Relaxed point defects in InAl2N3 (P63mc)

Each is one defect in a periodic cell, named by the atoms that it adds and removes. Nearby atoms may have rearranged, and its site needn't be the most stable one. Unless it was free, the lattice is the bulk crystal's, which may come from another functional.

N in place of one In atom (Al36In17N55, charge +1, atomic moments summing to 0.7 μB), loosely relaxed in r2SCAN:
108
Lattice="9.7141 0 0 4.8571 8.4127 0 0 0 15.9282" pbc="T T T"
In 9.721 7.484 0.013
N 3.225 1.86 2.147
N 6.481 1.861 2.146
N 8.102 4.667 2.146
N 11.318 4.667 2.147
N 6.473 7.486 2.145
N 12.947 7.487 2.145
N 4.853 4.672 2.155
N 9.71 7.476 2.166
N 9.709 1.866 2.272
Al 4.855 0.934 2.713
Al 1.567 0.962 2.728
Al 8.141 0.962 2.729
Al 3.232 3.736 2.716
Al 6.479 3.737 2.715
Al 9.712 3.68 2.729
Al 4.855 6.548 2.715
Al 8.093 6.543 2.714
Al 11.331 6.543 2.714
N 1.641 0.924 4.624
N 4.857 0.94 4.595
N 8.072 0.923 4.624
N 3.236 3.74 4.596
N 6.478 3.74 4.596
N 9.714 3.765 4.625
N 4.857 6.547 4.596
N 8.092 6.543 4.596
N 11.336 6.543 4.596
Al 9.711 1.868 5.12
Al 3.238 1.866 5.17
Al 6.471 1.866 5.17
Al 4.855 4.674 5.166
Al 8.095 4.677 5.17
Al 11.329 4.677 5.171
Al 6.478 7.478 5.169
Al 9.712 7.478 5.16
Al 12.945 7.478 5.171
N 3.243 1.873 7.041
N 6.458 1.874 7.041
N 9.707 1.866 7.013
N 4.85 4.671 7.039
N 8.077 4.678 7.041
N 11.338 4.677 7.042
N 6.471 7.462 7.04
N 9.709 7.476 7.035
N 12.946 7.462 7.042
In 1.614 0.931 7.898
In 4.851 0.93 7.943
In 8.086 0.932 7.899
In 3.234 3.736 7.942
In 6.467 3.737 7.941
In 9.707 3.737 7.898
In 4.852 6.538 7.941
In 8.093 6.543 7.942
In 11.323 6.542 7.943
N 1.632 0.931 10.113
N 8.086 0.93 10.114
N 9.716 3.753 10.113
N 4.859 0.936 10.154
N 3.239 3.741 10.156
N 6.478 3.741 10.156
N 4.859 6.546 10.155
N 8.099 6.546 10.153
N 11.334 6.546 10.154
Al 9.714 1.869 10.578
Al 3.24 1.867 10.68
Al 6.475 1.867 10.68
Al 4.857 4.674 10.696
Al 8.097 4.677 10.68
Al 11.331 4.677 10.681
Al 6.48 7.478 10.679
Al 9.715 7.479 10.704
Al 12.949 7.478 10.682
N 9.712 1.867 12.441
N 3.223 1.855 12.594
N 6.488 1.856 12.594
N 4.855 4.672 12.588
N 8.111 4.667 12.592
N 11.313 4.667 12.595
N 6.479 7.493 12.592
N 9.713 7.477 12.601
N 12.947 7.494 12.595
Al 1.572 0.962 13.013
Al 8.142 0.962 13.013
Al 9.714 3.683 13.012
Al 3.238 3.739 13.14
Al 6.477 3.74 13.14
Al 4.858 6.543 13.14
Al 4.858 0.931 13.154
Al 8.1 6.546 13.151
Al 11.33 6.545 13.154
N 1.204 1.185 14.95
N 9.722 3.254 14.95
N 4.86 0.969 15.039
N 8.517 1.18 14.951
N 3.23 3.735 15.001
N 6.492 3.738 15.001
N 8.078 6.533 15.035
N 11.362 6.53 15.038
N 4.863 6.557 15.001
N 9.716 1.87 15.175
In 3.139 1.882 15.919
In 6.582 1.884 15.917
In 8.143 4.587 15.914
In 11.294 4.583 15.919
In 4.861 4.676 15.913
In 6.424 7.563 15.914
In 13.016 7.563 15.917

N in place of one In atom (Al36In17N55, charge -1, atomic moments summing to 0.7 μB), loosely relaxed in r2SCAN:
108
Lattice="9.7141 0 0 4.8571 8.4127 0 0 0 15.9282" pbc="T T T"
N 3.229 1.87 2.175
N 6.476 1.871 2.174
N 4.854 4.671 2.171
N 8.093 4.664 2.173
N 11.329 4.665 2.176
N 6.468 7.48 2.171
N 9.71 7.474 2.177
N 12.954 7.476 2.174
N 9.709 1.867 2.424
Al 4.855 0.939 2.706
Al 1.585 0.952 2.741
Al 8.122 0.95 2.739
Al 3.233 3.736 2.714
Al 6.478 3.735 2.714
Al 9.712 3.701 2.743
Al 4.855 6.547 2.713
Al 8.088 6.539 2.706
Al 11.336 6.539 2.707
N 1.657 0.913 4.641
N 4.856 0.935 4.599
N 8.055 0.912 4.641
N 3.239 3.74 4.607
N 6.474 3.74 4.607
N 9.713 3.784 4.643
N 4.857 6.542 4.606
N 8.092 6.542 4.599
N 11.333 6.543 4.6
Al 9.711 1.867 5.055
Al 9.711 7.476 5.146
Al 3.244 1.864 5.159
Al 6.465 1.864 5.158
Al 4.855 4.673 5.158
Al 8.091 4.681 5.16
Al 11.331 4.681 5.161
Al 6.48 7.472 5.159
Al 12.943 7.471 5.159
N 3.247 1.873 7.034
N 6.453 1.873 7.033
N 9.706 1.864 6.974
N 4.85 4.669 7.033
N 8.073 4.679 7.035
N 11.342 4.678 7.035
N 6.47 7.455 7.033
N 9.707 7.473 7.025
N 12.945 7.454 7.034
In 1.609 0.932 7.871
In 4.85 0.925 7.934
In 8.09 0.931 7.872
In 3.235 3.735 7.934
In 6.465 3.736 7.935
In 9.707 3.73 7.872
In 4.851 6.534 7.934
In 8.093 6.541 7.934
In 11.32 6.542 7.934
N 1.628 0.926 10.082
N 4.855 0.929 10.132
N 8.082 0.925 10.083
N 3.24 3.739 10.135
N 6.471 3.739 10.136
N 9.712 3.749 10.083
N 4.855 6.537 10.135
N 8.095 6.542 10.133
N 11.328 6.542 10.133
Al 9.71 1.865 10.566
Al 3.236 1.865 10.671
Al 6.471 1.864 10.673
Al 4.854 4.67 10.705
Al 8.092 4.67 10.673
Al 11.33 4.671 10.672
Al 6.473 7.473 10.673
Al 9.71 7.474 10.698
Al 12.946 7.473 10.674
N 9.707 1.862 12.409
N 3.222 1.856 12.565
N 6.478 1.854 12.568
N 4.853 4.668 12.594
N 8.101 4.661 12.568
N 11.316 4.661 12.566
N 6.472 7.483 12.568
N 9.707 7.47 12.582
N 12.942 7.482 12.569
Al 1.562 0.961 13.03
Al 8.142 0.959 13.034
Al 9.712 3.672 13.029
Al 4.85 0.928 13.159
Al 3.227 3.729 13.167
Al 6.48 3.727 13.169
Al 4.852 6.548 13.168
Al 8.091 6.537 13.159
Al 11.326 6.536 13.159
N 1.203 1.182 14.895
N 8.518 1.179 14.896
N 9.721 3.25 14.894
N 4.843 0.966 15.028
N 3.219 3.725 15.026
N 6.498 3.717 15.027
N 8.062 6.519 15.027
N 11.355 6.51 15.028
N 4.851 6.573 15.026
N 9.72 1.873 15.264
In 3.097 1.829 15.906
In 6.615 1.809 15.901
In 8.199 4.566 15.901
In 11.232 4.566 15.907
In 4.86 4.675 15.913
In 9.715 7.477 15.917
In 6.439 7.62 15.899
In 12.972 7.627 15.9

Al in place of one N atom (Al37In18N53, charge +2), loosely relaxed in r2SCAN:
108
Lattice="9.7141 0 0 4.8571 8.4127 0 0 0 15.9282" pbc="T T T"
N 3.259 1.859 2.143
N 8.097 4.642 2.138
N 11.33 4.641 2.138
N 9.714 7.461 2.147
N 6.465 1.856 2.154
N 4.856 4.666 2.204
N 6.493 7.426 2.157
N 12.932 7.429 2.168
N 9.717 1.83 2.293
Al 1.701 0.873 2.622
Al 8.031 0.876 2.637
Al 4.861 0.917 2.703
Al 3.236 3.722 2.711
Al 6.48 3.723 2.712
Al 9.714 3.772 2.666
Al 4.857 6.533 2.688
Al 8.129 6.494 2.656
Al 11.298 6.492 2.659
N 1.699 0.848 4.509
N 8.057 0.847 4.538
N 4.865 0.912 4.6
Al 9.739 1.839 4.597
N 3.228 3.724 4.607
N 6.487 3.725 4.607
N 9.715 3.699 4.575
N 8.172 6.457 4.552
N 11.256 6.451 4.56
N 4.854 6.609 4.62
Al 6.653 7.369 4.992
Al 12.772 7.362 4.99
Al 3.254 1.851 5.165
Al 6.468 1.853 5.169
Al 4.855 4.644 5.171
Al 8.114 4.618 5.186
Al 11.308 4.608 5.192
Al 9.711 7.455 5.158
Al 4.845 8.378 6.201
N 6.363 7.537 6.925
N 13.046 7.559 6.947
N 3.177 1.85 7.037
N 6.519 1.85 7.035
N 4.841 4.652 7.03
N 8.113 4.693 7.041
N 9.709 7.49 7.018
N 11.277 4.666 7.056
In 4.851 0.948 7.95
In 8.06 6.586 7.925
In 11.35 6.579 7.924
In 1.474 1.156 8.005
In 3.207 3.738 7.965
In 6.488 3.744 7.956
In 9.677 3.678 8.045
In 8.212 1.188 8.053
In 4.855 6.429 8.075
N 4.858 0.969 10.126
N 3.24 3.766 10.138
N 6.478 3.765 10.137
N 8.08 6.587 10.108
N 11.354 6.585 10.105
N 1.614 0.965 10.16
N 8.095 0.955 10.196
N 4.859 6.565 10.177
N 9.719 3.828 10.264
Al 3.237 1.894 10.708
Al 6.472 1.895 10.716
Al 9.712 1.93 10.736
Al 4.859 4.674 10.721
Al 8.09 4.717 10.724
Al 11.339 4.718 10.725
Al 6.482 7.519 10.716
Al 9.715 7.505 10.675
Al 12.945 7.513 10.724
N 3.233 1.886 12.585
N 6.476 1.889 12.592
N 9.714 1.886 12.609
N 4.857 4.687 12.586
N 8.076 4.702 12.602
N 11.35 4.703 12.603
N 6.473 7.5 12.592
N 9.715 7.491 12.555
N 12.952 7.495 12.599
Al 4.858 0.948 13.125
Al 3.246 3.76 13.148
Al 9.716 3.763 13.127
Al 4.858 6.554 13.145
Al 8.097 6.566 13.137
Al 11.334 6.565 13.144
Al 1.615 0.957 13.156
Al 8.101 0.955 13.154
Al 6.47 3.76 13.153
N 1.621 0.947 15.035
N 4.865 0.939 14.984
N 8.105 0.946 15.034
N 9.72 3.737 15.007
N 3.257 3.755 15.009
N 6.468 3.754 15.016
N 4.861 6.542 15.01
N 8.11 6.556 14.997
N 11.329 6.556 15.004
In 3.262 1.884 15.873
In 6.466 1.882 15.879
In 9.72 1.883 15.91
In 4.861 4.685 15.921
In 8.098 4.684 15.863
In 11.342 4.681 15.865
In 6.485 7.471 15.869
In 9.718 7.497 15.882
In 12.954 7.473 15.874

Al in place of one N atom (Al37In18N53, charge +4), loosely relaxed in r2SCAN:
108
Lattice="9.7141 0 0 4.8571 8.4127 0 0 0 15.9282" pbc="T T T"
N 8.076 4.671 2.131
N 11.347 4.67 2.13
N 3.235 1.849 2.204
N 6.476 1.849 2.206
N 4.855 4.667 2.214
N 6.488 7.444 2.206
N 12.935 7.443 2.207
N 9.711 7.474 2.158
N 9.711 1.869 2.348
Al 9.712 3.872 2.615
Al 1.685 0.868 2.654
Al 4.857 0.922 2.729
Al 8.031 0.868 2.655
Al 3.237 3.73 2.718
Al 6.478 3.73 2.719
Al 4.857 6.529 2.696
Al 8.131 6.511 2.656
Al 11.295 6.511 2.655
Al 9.716 1.974 4.336
N 9.715 3.78 4.54
N 1.523 0.865 4.648
N 4.86 0.927 4.633
N 3.228 3.726 4.617
N 6.492 3.727 4.619
N 8.181 6.469 4.561
N 11.249 6.468 4.56
N 4.857 6.625 4.637
N 8.202 0.859 4.651
Al 6.657 7.327 4.994
Al 12.771 7.325 4.99
Al 3.243 1.875 5.207
Al 6.471 1.875 5.208
Al 4.857 4.642 5.177
Al 8.109 4.63 5.174
Al 11.32 4.628 5.17
Al 9.714 7.469 5.168
Al 9.71 0.024 6.006
N 6.326 7.609 6.898
N 13.089 7.607 6.913
N 4.857 4.677 7.031
N 8.112 4.672 7.037
N 11.316 4.665 7.037
N 9.712 7.487 7.025
N 3.18 1.853 7.067
N 6.538 1.854 7.066
In 8.06 6.586 7.918
In 11.363 6.582 7.917
In 4.858 0.947 7.966
In 3.24 3.744 7.977
In 6.476 3.746 7.975
In 9.713 3.695 7.964
In 4.858 6.472 8.048
In 1.523 1.088 8.051
In 8.189 1.083 8.055
N 4.859 0.955 10.125
N 3.242 3.75 10.133
N 6.475 3.75 10.133
N 9.714 3.752 10.133
N 8.077 6.568 10.087
N 11.354 6.567 10.087
N 1.617 0.949 10.168
N 8.099 0.949 10.171
N 4.859 6.56 10.154
Al 3.247 1.883 10.721
Al 6.465 1.884 10.722
Al 4.857 4.669 10.722
Al 8.086 4.688 10.698
Al 11.339 4.688 10.697
Al 6.48 7.493 10.723
Al 9.713 7.497 10.677
Al 12.946 7.492 10.723
Al 9.713 1.891 10.75
N 3.233 1.873 12.591
N 6.475 1.874 12.592
N 9.711 1.877 12.613
N 4.854 4.68 12.586
N 8.091 4.683 12.575
N 11.33 4.683 12.574
N 6.471 7.486 12.592
N 9.711 7.481 12.553
N 12.951 7.486 12.592
Al 4.857 0.939 13.141
Al 3.241 3.745 13.146
Al 6.471 3.745 13.147
Al 9.713 3.752 13.144
Al 8.099 6.554 13.131
Al 11.328 6.554 13.132
Al 1.62 0.944 13.163
Al 8.093 0.944 13.163
Al 4.857 6.545 13.156
N 1.62 0.94 15.048
N 4.859 0.939 15.007
N 8.098 0.94 15.048
N 3.253 3.738 15.012
N 6.466 3.738 15.013
N 9.716 3.744 15.02
N 4.859 6.538 15.027
N 8.103 6.556 14.994
N 11.329 6.556 14.994
In 3.254 1.877 15.898
In 6.464 1.877 15.898
In 9.716 1.885 15.886
In 4.86 4.671 15.915
In 8.083 4.687 15.854
In 11.35 4.686 15.853
In 6.486 7.466 15.88
In 9.716 7.486 15.88
In 12.947 7.466 15.881

Al in place of one N atom (Al37In18N53, charge -2), loosely relaxed in r2SCAN:
108
Lattice="9.7141 0 0 4.8571 8.4127 0 0 0 15.9282" pbc="T T T"
N 9.668 1.84 2.113
N 3.192 1.87 2.123
N 6.424 1.86 2.135
N 11.314 4.63 2.123
N 4.821 4.65 2.111
N 8.078 4.667 2.126
N 12.921 7.434 2.132
N 6.464 7.462 2.127
N 9.671 7.451 2.106
Al 4.777 0.897 2.634
Al 8.046 0.903 2.634
Al 6.449 3.764 2.64
Al 4.866 6.504 2.64
Al 11.263 6.49 2.634
Al 1.592 0.921 2.664
Al 3.218 3.725 2.719
Al 9.691 3.719 2.664
Al 8.071 6.527 2.702
N 7.944 0.844 4.483
N 1.599 0.924 4.535
N 4.721 0.886 4.486
N 9.697 3.723 4.535
N 6.438 3.782 4.496
N 11.224 6.447 4.486
N 4.876 6.485 4.497
N 3.226 3.73 4.61
N 8.065 6.524 4.569
Al 6.258 1.924 4.861
Al 12.892 7.255 4.866
Al 9.739 1.881 5.073
Al 3.185 1.842 5.195
Al 11.286 4.638 5.195
Al 4.861 4.673 5.215
Al 8.074 4.654 5.157
Al 9.669 7.45 5.151
Al 6.451 7.466 5.157
Al 7.957 0.85 6.452
N 6.398 1.834 6.654
N 12.882 7.421 6.659
N 8.145 4.654 7
N 6.483 7.527 7
N 9.705 7.47 7.014
N 3.183 1.827 7.067
N 11.276 4.644 7.066
N 4.932 4.712 7.094
In 4.935 0.954 7.895
In 6.597 3.572 7.917
In 3.259 3.746 7.936
In 8.068 6.527 7.923
In 11.387 6.594 7.897
In 4.774 6.722 7.917
In 1.383 1.03 7.953
In 9.686 3.494 7.958
In 8.413 1.123 8.783
N 4.942 0.978 10.129
N 8.163 6.582 10.138
N 11.414 6.596 10.13
N 3.306 3.778 10.155
N 6.531 3.802 10.189
N 4.937 6.561 10.185
N 1.751 0.962 10.305
N 9.803 3.841 10.304
Al 3.325 1.898 10.712
Al 4.928 4.714 10.698
Al 8.163 4.713 10.718
Al 11.402 4.735 10.713
Al 6.544 7.517 10.716
Al 9.782 7.517 10.676
Al 6.515 1.951 10.778
Al 13.043 7.47 10.78
N 8.219 1.005 10.883
Al 9.927 1.991 10.881
N 3.323 1.908 12.608
N 4.903 4.699 12.597
N 8.133 4.708 12.614
N 11.411 4.725 12.608
N 6.526 7.49 12.613
N 9.769 7.508 12.577
N 6.443 1.946 12.66
N 9.881 1.964 12.738
N 13.004 7.408 12.661
Al 8.164 0.974 12.936
Al 1.72 0.961 13.145
Al 3.299 3.773 13.124
Al 6.507 3.782 13.148
Al 9.789 3.811 13.146
Al 4.911 6.547 13.149
Al 8.143 6.569 13.121
Al 4.903 0.972 13.156
Al 11.39 6.562 13.155
N 8.129 0.954 14.893
N 1.684 0.94 15.017
N 4.883 0.947 15.019
N 3.271 3.756 14.982
N 6.511 3.774 15.016
N 9.752 3.792 15.017
N 4.906 6.554 15.016
N 8.131 6.563 14.98
N 11.358 6.558 15.019
In 6.532 1.88 15.83
In 9.739 1.883 15.8
In 12.99 7.52 15.828
In 3.276 1.905 15.888
In 4.877 4.684 15.877
In 8.129 4.707 15.882
In 11.385 4.687 15.889
In 6.523 7.489 15.882
In 9.736 7.49 15.871

Al in place of one N atom (Al37In18N53, charge -4, atomic moments summing to 1.1 μB), loosely relaxed in r2SCAN:
108
Lattice="9.7141 0 0 4.8571 8.4127 0 0 0 15.9282" pbc="T T T"
N 3.25 1.848 2.133
N 4.87 4.61 2.118
N 8.12 4.648 2.142
N 11.346 4.603 2.127
N 6.515 7.43 2.132
N 9.704 7.426 2.117
N 6.435 1.859 2.23
N 9.785 1.854 2.306
Al 8.108 0.817 2.503
N 12.965 7.268 2.57
Al 1.684 0.88 2.677
Al 4.832 0.88 2.652
Al 3.256 3.71 2.724
Al 6.489 3.734 2.662
Al 9.74 3.728 2.695
Al 4.948 6.435 2.7
Al 11.273 6.434 2.694
Al 8.112 6.504 2.723
N 8.085 0.897 4.426
N 1.709 0.867 4.548
N 4.799 0.862 4.507
N 6.503 3.767 4.52
N 5.033 6.407 4.539
N 11.191 6.404 4.534
N 3.262 3.72 4.616
N 9.734 3.73 4.58
N 8.111 6.503 4.602
Al 12.964 7.193 4.646
Al 9.791 1.837 4.762
Al 6.387 1.889 4.795
Al 3.271 1.827 5.192
Al 4.925 4.632 5.227
Al 8.115 4.641 5.193
Al 11.317 4.642 5.244
Al 6.511 7.424 5.198
Al 9.71 7.427 5.183
Al 8.117 0.737 6.33
N 12.989 7.34 6.471
N 6.589 1.76 6.592
N 8.164 4.649 7.043
N 9.725 7.467 7.038
N 3.281 1.822 7.052
N 4.969 4.628 7.098
N 11.32 4.703 7.108
N 6.483 7.534 7.056
In 1.345 1.115 7.767
In 5.033 0.963 7.89
In 6.617 3.517 7.923
In 4.761 6.641 7.865
In 11.486 6.691 7.895
In 9.725 3.528 7.987
In 3.259 3.726 7.954
In 8.097 6.543 7.962
In 8.166 1.055 8.732
N 4.881 6.564 10.149
N 1.633 0.962 10.158
N 4.838 0.956 10.162
N 3.247 3.772 10.176
N 6.477 3.83 10.203
N 8.101 6.58 10.166
N 11.318 6.561 10.199
N 9.733 3.837 10.267
Al 3.228 1.88 10.687
Al 4.872 4.722 10.706
Al 8.102 4.712 10.738
Al 11.333 4.726 10.731
Al 12.956 7.442 10.734
Al 6.472 7.525 10.687
Al 9.723 7.506 10.708
N 8.125 1.005 10.84
Al 6.398 1.97 10.75
Al 9.835 1.984 10.803
N 3.241 1.891 12.59
N 6.339 1.971 12.601
N 9.861 1.97 12.641
N 4.854 4.708 12.604
N 8.095 4.697 12.635
N 11.353 4.707 12.627
N 12.96 7.393 12.6
N 6.478 7.503 12.597
N 9.717 7.503 12.608
Al 8.103 0.993 12.807
Al 3.248 3.761 13.125
Al 8.097 6.568 13.141
Al 1.647 0.971 13.164
Al 4.845 0.976 13.153
Al 6.454 3.767 13.167
Al 9.751 3.77 13.178
Al 4.845 6.562 13.155
Al 11.365 6.562 13.159
N 8.095 1.042 14.626
N 1.638 0.952 15.031
N 4.857 0.954 15.021
N 3.251 3.745 14.983
N 6.466 3.743 15.041
N 4.829 6.575 15.017
N 8.104 6.553 15.004
N 11.391 6.575 15.028
N 9.747 3.733 15.057
In 6.58 1.805 15.844
In 9.621 1.789 15.861
In 3.249 1.897 15.896
In 4.844 4.703 15.879
In 8.108 4.673 15.88
In 11.369 4.699 15.885
In 6.47 7.483 15.881
In 9.743 7.485 15.87
In 12.972 7.711 15.869

Al in place of one N atom (Al37In18N53, charge +3, atomic moments summing to 0.6 μB), loosely relaxed in r2SCAN:
108
Lattice="9.7141 0 0 4.8571 8.4127 0 0 0 15.9282" pbc="T T T"
N 8.082 4.656 2.128
N 11.342 4.655 2.129
N 3.242 1.843 2.183
N 6.474 1.842 2.188
N 4.855 4.655 2.206
N 6.488 7.428 2.179
N 12.936 7.43 2.184
N 9.713 7.465 2.152
N 9.714 1.851 2.348
Al 9.713 3.841 2.632
Al 1.694 0.853 2.651
Al 4.859 0.914 2.724
Al 8.028 0.856 2.657
Al 3.235 3.719 2.719
Al 6.479 3.72 2.719
Al 4.857 6.519 2.694
Al 8.129 6.501 2.655
Al 11.299 6.5 2.658
Al 9.724 1.93 4.394
N 9.714 3.754 4.55
N 1.579 0.84 4.598
N 8.16 0.838 4.612
N 4.861 0.918 4.623
N 3.224 3.715 4.616
N 6.491 3.716 4.615
N 8.179 6.459 4.552
N 11.254 6.457 4.559
N 4.857 6.596 4.624
Al 6.648 7.315 5.01
Al 12.781 7.316 5.013
Al 3.239 1.854 5.199
Al 6.475 1.857 5.2
Al 4.855 4.632 5.18
Al 8.11 4.623 5.184
Al 11.314 4.617 5.188
Al 9.714 7.458 5.166
Al 9.712 0.045 6.084
N 6.345 7.568 6.9
N 13.072 7.584 6.919
N 4.846 4.658 7.036
N 8.109 4.693 7.04
N 9.713 7.491 7.024
N 3.169 1.848 7.061
N 6.534 1.849 7.058
N 11.292 4.67 7.051
In 8.057 6.594 7.92
In 11.363 6.587 7.919
In 4.853 0.951 7.958
In 1.483 1.117 8.027
In 8.219 1.137 8.049
In 3.217 3.742 7.973
In 6.485 3.746 7.967
In 9.689 3.676 8.002
In 4.856 6.462 8.043
N 4.859 0.966 10.125
N 3.241 3.762 10.137
N 6.478 3.762 10.136
N 8.079 6.583 10.097
N 11.356 6.582 10.095
N 1.614 0.963 10.162
N 8.099 0.959 10.179
N 9.718 3.801 10.206
N 4.859 6.567 10.155
Al 3.242 1.892 10.712
Al 6.47 1.893 10.716
Al 9.713 1.919 10.743
Al 4.858 4.677 10.716
Al 8.091 4.707 10.71
Al 11.338 4.708 10.71
Al 6.48 7.51 10.715
Al 9.715 7.506 10.674
Al 12.948 7.508 10.718
N 3.233 1.881 12.588
N 6.476 1.883 12.591
N 9.713 1.885 12.613
N 4.856 4.686 12.583
N 8.083 4.697 12.589
N 11.342 4.698 12.589
N 6.471 7.497 12.59
N 9.714 7.489 12.553
N 12.954 7.494 12.593
Al 4.858 0.946 13.133
Al 3.244 3.754 13.144
Al 6.471 3.754 13.146
Al 9.715 3.762 13.132
Al 4.858 6.552 13.147
Al 8.098 6.564 13.13
Al 11.332 6.564 13.134
Al 1.617 0.953 13.159
Al 8.097 0.953 13.158
N 1.619 0.945 15.044
N 4.862 0.941 14.997
N 8.103 0.945 15.044
N 3.255 3.742 15.009
N 6.466 3.742 15.012
N 9.718 3.743 15.014
N 4.861 6.537 15.017
N 8.107 6.56 14.992
N 11.33 6.561 14.995
In 3.257 1.879 15.891
In 6.466 1.878 15.894
In 9.718 1.887 15.9
In 4.86 4.674 15.916
In 8.088 4.688 15.852
In 11.349 4.687 15.853
In 6.484 7.468 15.874
In 9.718 7.492 15.881
In 12.952 7.469 15.877

Al in place of one N atom (Al37In18N53, charge +1, atomic moments summing to 0.6 μB), loosely relaxed in r2SCAN:
108
Lattice="9.7141 0 0 4.8571 8.4127 0 0 0 15.9282" pbc="T T T"
N 3.247 1.86 2.133
N 6.448 1.862 2.132
N 8.092 4.636 2.133
N 11.322 4.639 2.143
N 6.486 7.428 2.148
N 12.927 7.433 2.145
N 9.711 7.464 2.141
N 9.707 1.83 2.198
N 4.846 4.66 2.19
Al 1.665 0.892 2.621
Al 8.035 0.896 2.618
Al 8.127 6.493 2.646
Al 4.849 0.923 2.705
Al 3.23 3.716 2.715
Al 6.47 3.72 2.708
Al 9.708 3.736 2.665
Al 4.847 6.528 2.676
Al 11.299 6.497 2.662
N 1.693 0.855 4.488
N 8.006 0.869 4.486
N 8.173 6.458 4.531
N 4.847 0.916 4.603
N 3.223 3.715 4.613
N 6.473 3.724 4.603
N 9.708 3.691 4.565
N 11.268 6.463 4.556
N 4.847 6.578 4.587
Al 9.704 1.825 4.788
Al 6.631 7.365 4.956
Al 12.796 7.396 4.983
Al 3.224 1.836 5.177
Al 6.463 1.845 5.165
Al 8.106 4.622 5.169
Al 11.304 4.615 5.181
Al 4.846 4.65 5.175
Al 9.71 7.454 5.151
Al 4.884 8.38 6.323
N 6.407 7.464 6.871
N 13.039 7.534 6.917
N 6.536 1.826 7.041
N 4.832 4.641 7.043
N 8.104 4.696 7.024
N 11.276 4.668 7.047
N 9.719 7.489 7.015
N 3.137 1.823 7.063
In 4.852 0.952 7.94
In 6.496 3.728 7.94
In 8.075 6.574 7.912
In 11.365 6.577 7.911
In 9.675 3.637 7.983
In 3.192 3.723 7.959
In 1.482 1.072 8.116
In 8.252 1.169 8.093
In 4.866 6.434 8.083
N 4.864 0.975 10.127
N 3.247 3.772 10.141
N 6.482 3.772 10.136
N 8.087 6.593 10.106
N 11.36 6.592 10.104
N 8.091 0.968 10.246
N 9.726 3.83 10.247
N 4.866 6.564 10.198
N 1.646 0.978 10.265
Al 3.259 1.909 10.728
Al 6.473 1.905 10.719
Al 4.865 4.68 10.721
Al 8.1 4.719 10.712
Al 11.34 4.721 10.714
Al 6.491 7.517 10.734
Al 9.721 7.512 10.672
Al 12.951 7.518 10.728
Al 9.718 1.943 10.75
N 3.252 1.901 12.601
N 6.471 1.899 12.595
N 9.716 1.899 12.621
N 4.859 4.691 12.588
N 8.08 4.708 12.594
N 11.354 4.71 12.596
N 6.48 7.495 12.606
N 9.718 7.498 12.556
N 12.954 7.496 12.603
Al 1.625 0.963 13.139
Al 4.863 0.956 13.133
Al 8.098 0.963 13.141
Al 6.473 3.767 13.148
Al 9.719 3.775 13.125
Al 4.861 6.556 13.146
Al 8.102 6.568 13.141
Al 11.337 6.569 13.142
Al 3.25 3.769 13.153
N 1.628 0.949 15.014
N 4.864 0.943 14.987
N 8.097 0.95 15.014
N 3.252 3.763 15.012
N 6.469 3.762 15.007
N 9.722 3.753 14.997
N 4.863 6.545 15.009
N 8.113 6.557 15.001
N 11.329 6.557 15.001
In 3.257 1.889 15.873
In 6.468 1.89 15.874
In 9.72 1.886 15.881
In 4.861 4.686 15.92
In 8.098 4.683 15.869
In 11.34 4.686 15.878
In 6.486 7.481 15.867
In 9.722 7.501 15.885
In 12.954 7.483 15.867
